Relaxed point defects in AsS (Pbcn)

Each is one defect in a periodic cell, named by the atoms that it adds and removes. Nearby atoms may have rearranged, and its site needn't be the most stable one. Unless it was free, the lattice is the bulk crystal's, which may come from another functional.

One interstitial Co atom (As64CoS64, charge +2, atomic moments summing to 2.8 μB), loosely relaxed in r2SCAN+rVV10:
129
Lattice="7.4808 -10.3428 0 -7.4808 -10.3428 0 0 0 -18.4633" pbc="T T T"
Co -2.767 -7.8 -18.337
As 1.023 -16.606 -17.775
As 2.744 -11.525 -17.784
As -4.575 -11.27 -17.769
S 2.832 -9.245 -17.827
S 0.879 -14.371 -17.685
S 6.482 -9.158 -17.665
As 1.026 -6.274 -17.698
S 0.8 -4.043 -17.67
S -2.706 -14.324 -17.562
S -4.602 -9.043 -17.611
S -0.912 -8.985 -17.453
S -2.762 -3.977 -17.475
As -2.743 -16.46 -16.803
As 6.534 -11.288 -16.815
As -0.966 -11.135 -16.826
As -2.793 -6.048 -16.594
S 2.866 -5.859 -15.471
S 4.733 -11.157 -15.377
S -6.631 -11.047 -15.43
S 0.886 -11.04 -15.429
S -0.997 -16.371 -15.294
S 2.846 -16.204 -15.319
S -2.71 -11.137 -15.294
S -1.005 -6.008 -15.199
As -4.661 -14.032 -14.783
As 0.908 -19.228 -14.746
As -0.945 -14.189 -14.694
As 2.826 -14.02 -14.666
As 4.699 -9.003 -14.67
As 0.934 -8.882 -14.736
As -2.778 -8.992 -14.617
As -0.96 -3.817 -14.607
As -0.915 -19.251 -12.979
As 0.924 -14.202 -13.015
As -2.831 -14.06 -13.021
As 2.8 -9.052 -13.043
As -4.716 -9.038 -13.029
As 0.988 -3.857 -13.041
As 4.655 -14.049 -12.899
As -0.882 -8.893 -12.948
S 1 -16.387 -12.455
S -4.764 -11.218 -12.46
S 1.028 -6.04 -12.476
S -2.861 -16.221 -12.352
S 2.764 -11.223 -12.431
S -0.847 -11.06 -12.299
S 6.584 -11.068 -12.304
S -2.872 -5.881 -12.284
As 2.753 -16.46 -10.95
As -6.527 -11.302 -10.973
As 0.993 -11.295 -10.955
As 2.793 -6.119 -10.988
S 2.731 -14.321 -10.205
S -6.504 -9.172 -10.198
S 1.022 -9.163 -10.183
S 2.769 -3.985 -10.227
S -0.82 -4.037 -10.062
S -0.859 -14.379 -10.045
S -2.897 -9.212 -10.032
S 4.603 -9.225 -9.971
As -0.999 -6.279 -9.869
As -1.032 -16.618 -9.84
As -2.716 -11.456 -9.836
As 4.774 -11.464 -9.743
As 1.048 -4.051 -8.66
As 1.012 -14.385 -8.638
As -4.775 -9.233 -8.649
As 2.721 -9.223 -8.601
S 0.866 -6.291 -8.455
S 0.834 -16.627 -8.437
S -4.598 -11.476 -8.449
S 2.898 -11.466 -8.36
S -2.741 -16.692 -8.252
S -0.996 -11.53 -8.255
S -2.727 -6.344 -8.298
S 6.485 -11.526 -8.16
As -2.755 -4.209 -7.557
As -2.766 -14.558 -7.508
As -0.985 -9.397 -7.504
As 6.499 -9.385 -7.427
S 2.879 -14.77 -6.205
S -6.602 -9.604 -6.088
S 0.837 -9.601 -6.108
S 2.876 -4.438 -6.149
S -0.998 -4.27 -6.052
S -1.006 -14.621 -5.998
S -2.763 -9.499 -6.031
S 4.754 -9.447 -5.911
As -4.655 -6.596 -5.588
As -2.812 -11.695 -5.516
As 2.835 -6.605 -5.516
As -0.927 -6.452 -5.504
As -0.956 -16.797 -5.426
As 0.913 -11.761 -5.444
As 0.888 -1.418 -5.412
As 4.69 -11.615 -5.301
As 0.986 -16.849 -3.852
As -0.988 -11.877 -3.768
As -4.656 -11.716 -3.804
As -2.815 -6.623 -3.842
As 0.948 -6.494 -3.843
As 2.744 -11.616 -3.693
As 4.65 -6.647 -3.737
As -0.901 -1.452 -3.607
S 1.061 -14.697 -3.179
S -4.647 -9.497 -3.191
S 0.986 -4.34 -3.171
S -0.94 -9.664 -3.118
S 2.686 -9.435 -3.086
S -2.834 -4.484 -3.104
S -2.891 -14.848 -3.001
S 6.668 -9.614 -2.959
As 2.842 -14.626 -1.722
As -2.756 -9.471 -1.696
As 2.736 -4.27 -1.667
As -6.585 -9.425 -1.401
As 1.119 -9.362 -1.346
S 2.795 -16.792 -0.958
S 0.985 -11.553 -0.87
S -6.379 -11.548 -0.854
S -2.85 -11.533 -0.911
S 2.678 -6.405 -0.873
S -0.792 -16.672 -0.774
S 4.575 -11.56 -0.837
As 4.768 -9.325 -0.849
S -0.932 -6.397 -0.778
As -0.99 -14.422 -0.664
As -1.071 -4.132 -0.603
